Relaxed surfaces of Ce3Ga (Pm-3m)

Miller indices refer to the conventional cell with roughly a = 4.7 Å. A slab's termination, or an adsorbate's site, needn't be the most stable one. Unless it was free, the lattice is the bulk crystal's, which may come from another functional.

A (100) slab (9 Ce and 3 Ga atoms, net moment 10.8 μB), relaxed in r2SCAN with the first 4 atoms held:
12
Lattice="4.7005 0 0 0 4.7005 0 0 0 27.3312" pbc="T T F"
Ce 2.35 0 12.49
Ce 0 2.35 12.49
Ga 0 0 14.841
Ce 2.35 2.35 14.841
Ce 2.135 0 7.662
Ce 0.419 2.35 8.12
Ga 4.539 0 10.095
Ce 2.123 2.35 10.193
Ce 2.341 0 17.229
Ce 4.686 2.35 17.22
Ga 4.688 0 19.336
Ce 2.36 2.35 19.94

A (100) slab (18 Ce and 6 Ga atoms, net moment 22.5 μB), relaxed in r2SCAN with the first 12 atoms held:
24
Lattice="4.7005 0 0 0 9.401 0 0 0 29.6814" pbc="T T F"
Ce 2.35 0 12.49
Ce 0 2.35 12.49
Ce 2.35 4.7 12.49
Ce 0 7.051 12.49
Ga 0 0 14.841
Ce 2.35 2.35 14.841
Ga 0 4.7 14.841
Ce 2.35 7.051 14.841
Ce 2.35 0 17.191
Ce 0 2.35 17.191
Ce 2.35 4.7 17.191
Ce 0 7.051 17.191
Ce 2.35 9.358 7.99
Ce 0 6.729 8.274
Ce 2.35 2.364 9.645
Ce 2.35 7.289 9.702
Ga 0 9.399 10.127
Ga 0 4.626 10.439
Ga 0 9.326 19.243
Ga 0 4.699 19.554
Ce 2.35 2.589 19.98
Ce 2.35 7.065 20.037
Ce 0 2.029 21.407
Ce 2.35 4.658 21.691

A (110) slab (12 Ce and 4 Ga atoms, net moment 15.7 μB), relaxed in r2SCAN with the first 6 atoms held:
16
Lattice="4.7005 0 0 0 6.6475 0 0 0 28.875" pbc="T T F"
Ga 0 0 12.776
Ce 0 3.324 12.776
Ce 2.35 1.662 14.437
Ce 2.35 4.986 14.437
Ce 0 0 16.099
Ga 0 3.324 16.099
Ce 2.35 1.742 8.393
Ce 0 0.018 8.702
Ga 0 3.272 9.643
Ce 2.35 5.18 10.862
Ce 2.35 1.543 11.034
Ce 2.35 4.867 17.841
Ce 2.35 1.856 18.013
Ga 0 6.596 19.232
Ce 0 3.342 20.173
Ce 2.35 5.066 20.482

A (111) slab (12 Ce and 4 Ga atoms, net moment 14.8 μB), relaxed in r2SCAN with the first 8 atoms held:
16
Lattice="6.6475 0 0 3.3237 5.7569 0 0 0 23.7215" pbc="T T F"
Ce 1.662 0.959 10.504
Ce 4.986 0.959 10.504
Ce 3.324 3.838 10.504
Ga 6.647 3.838 10.504
Ga 3.324 1.919 13.218
Ce 6.647 1.919 13.218
Ce 4.986 4.797 13.218
Ce 8.309 4.797 13.218
Ce 5.161 2.98 7.781
Ce 8.134 2.98 7.781
Ce 6.647 5.554 7.781
Ga 0 0 7.961
Ga 0 0 15.761
Ce 3.324 0.203 15.941
Ce 1.837 2.777 15.941
Ce 4.81 2.777 15.941

A (210) slab (15 Ce and 5 Ga atoms, net moment 14.2 μB), relaxed in r2SCAN with the first 6 atoms held:
20
Lattice="4.7005 0 0 0 10.5106 0 0 0 26.0906" pbc="T T F"
Ga 0 2.102 11.994
Ce 2.35 7.357 11.994
Ce 2.35 0 13.045
Ce 0 5.255 13.045
Ce 2.35 3.153 14.096
Ga 0 8.408 14.096
Ga 0 10.348 8.25
Ce 2.35 7.956 8.497
Ce 0 3.091 8.789
Ce 2.35 0.956 9.899
Ga 0 6.269 10.019
Ce 2.35 4.226 10.668
Ce 0 9.291 10.959
Ce 0 1.028 15.052
Ce 2.35 6.458 15.409
Ga 0 4.169 16.149
Ce 2.35 9.089 16.062
Ce 2.35 2.431 17.398
Ce 0 8.396 17.418
Ce 2.35 5.288 17.934
